Relaxed structures: In3Se4

The amount of Ta in In3Se4 was varied, by putting it in place of one In atom (6-fold site) in cells of 28 and 14 atoms. In each cell the atoms and the lattice relaxed.

In3Se4 (R-3m), relaxed in r2SCAN+rVV10+SOC (our DFT code):
{"group": "R-3m", "cell": {"a": 3.996, "c": 38.252}, "sites": [["In", "3a", 0, 0, 0], ["In", "6c", 0, 0, 0.4262], ["Se", "6c", 0, 0, 0.127], ["Se", "6c", 0, 0, 0.2906]]}

Ta substituting for In (6-fold site) in In3Se4 (R-3m), 8.33% Ta, relaxed in r2SCAN+D3(BJ) (our DFT code):
{"group": "R-3m", "cell": {"a": 8.038, "c": 38.71}, "sites": [["In", "6c", 0, 0, 0.4431], ["In", "9e", 0, 0.5, 0], ["In", "18h", 0.0054, 0.5027, 0.5771], ["Se", "6c", 0, 0, 0.1255], ["Se", "6c", 0, 0, 0.2891], ["Se", "18h", 0.0175, 0.5088, 0.8726], ["Se", "18h", 0.0293, 0.5146, 0.7063], ["Ta", "3a", 0, 0, 0]]}

Ta substituting for In (6-fold site) in In3Se4 (R-3m), 8.33% Ta, relaxed in rVV10 (our DFT code):
{"group": "R-3m", "cell": {"a": 8.246, "c": 38.272}, "sites": [["In", "6c", 0, 0, 0.4378], ["In", "9e", 0, 0.5, 0], ["In", "18h", 0.0007, 0.5003, 0.5729], ["Se", "6c", 0, 0, 0.1298], ["Se", "6c", 0, 0, 0.2872], ["Se", "18h", 0.0092, 0.5046, 0.8691], ["Se", "18h", 0.0332, 0.5166, 0.7073], ["Ta", "3a", 0, 0, 0]]}

Ta substituting for In (6-fold site) in In3Se4 (R-3m), 8.33% Ta, relaxed in BEEF-vdW (VASP):
{"group": "R-3m", "cell": {"a": 8.267, "c": 41.055}, "sites": [["In", "6c", 0, 0, 0.4456], ["In", "9e", 0, 0.5, 0], ["In", "18h", 0.0071, 0.5035, 0.5803], ["Se", "6c", 0, 0, 0.1211], ["Se", "6c", 0, 0, 0.2894], ["Se", "18h", 0.0196, 0.5098, 0.8764], ["Se", "18h", 0.0357, 0.5179, 0.7044], ["Ta", "3a", 0, 0, 0]]}

Ta substituting for In (6-fold site) in In3Se4 (R-3m), 8.33% Ta, relaxed in r2SCAN+rVV10+SOC (our DFT code):
{"group": "R-3m", "cell": {"a": 8.039, "c": 38.55}, "sites": [["In", "6c", 0, 0, 0.4417], ["In", "9e", 0, 0.5, 0], ["In", "18h", 0.0049, 0.5024, 0.5766], ["Se", "6c", 0, 0, 0.1261], ["Se", "6c", 0, 0, 0.289], ["Se", "18h", 0.0162, 0.5081, 0.8723], ["Se", "18h", 0.0289, 0.5145, 0.7065], ["Ta", "3a", 0, 0, 0]]}

Ta substituting for In (6-fold site) in In3Se4 (R-3m), 16.7% Ta, relaxed in r2SCAN+D3(BJ) (our DFT code):
14
Lattice="1.9385 3.3576 0 -1.9385 3.3576 0 0 2.2384 26.3885" pbc="T T T"
Ta 0 0 0
Se 0 4.477 1.495
In 0 2.238 3.807
Se 0 6.715 5.161
Se 0 4.477 8.183
In 0 2.238 9.552
Se 0 6.715 11.508
In 0 4.477 13.194
Se 0 2.238 14.881
In 0 6.715 16.837
Se 0 4.477 18.206
Se 0 2.238 21.227
In 0 6.715 22.581
Se 0 4.477 24.893

Ta substituting for In (6-fold site) in In3Se4 (R-3m), 16.7% Ta, relaxed in rVV10 (our DFT code):
14
Lattice="1.9869 3.4414 0 -1.9869 3.4414 0 0 2.2943 26.5939" pbc="T T T"
Ta 0 0 0
Se 0 4.589 1.495
In 0 2.294 3.979
Se 0 6.883 5.37
Se 0 4.589 8.168
In 0 2.294 9.569
Se 0 6.883 11.58
In 0 4.589 13.297
Se 0 2.294 15.014
In 0 6.883 17.025
Se 0 4.589 18.426
Se 0 2.294 21.224
In 0 6.883 22.615
Se 0 4.589 25.099

Ta substituting for In (6-fold site) in In3Se4 (R-3m), 16.7% Ta, relaxed in BEEF-vdW (VASP):
14
Lattice="1.9858 3.4395 0 -1.9858 3.4395 0 0 2.293 27.8113" pbc="T T T"
Ta 0 0 0
Se 0 4.586 1.479
In 0 2.293 4.009
Se 0 6.879 5.389
Se 0 4.586 8.787
In 0 2.293 10.17
Se 0 6.879 12.187
In 0 4.586 13.906
Se 0 2.293 15.625
In 0 6.879 17.641
Se 0 4.586 19.024
Se 0 2.293 22.423
In 0 6.879 23.802
Se 0 4.586 26.333

Ta substituting for In (6-fold site) in In3Se4 (R-3m), 16.7% Ta, relaxed in r2SCAN+rVV10+SOC (our DFT code):
14
Lattice="1.9394 3.3592 0 -1.9394 3.3592 0 0 2.2395 26.3858" pbc="T T T"
Ta 0 0 0
Se 0 4.479 1.5
In 0 2.239 3.811
Se 0 6.718 5.168
Se 0 4.479 8.176
In 0 2.239 9.547
Se 0 6.718 11.505
In 0 4.479 13.193
Se 0 2.239 14.881
In 0 6.718 16.839
Se 0 4.479 18.21
Se 0 2.239 21.218
In 0 6.718 22.575
Se 0 4.479 24.886
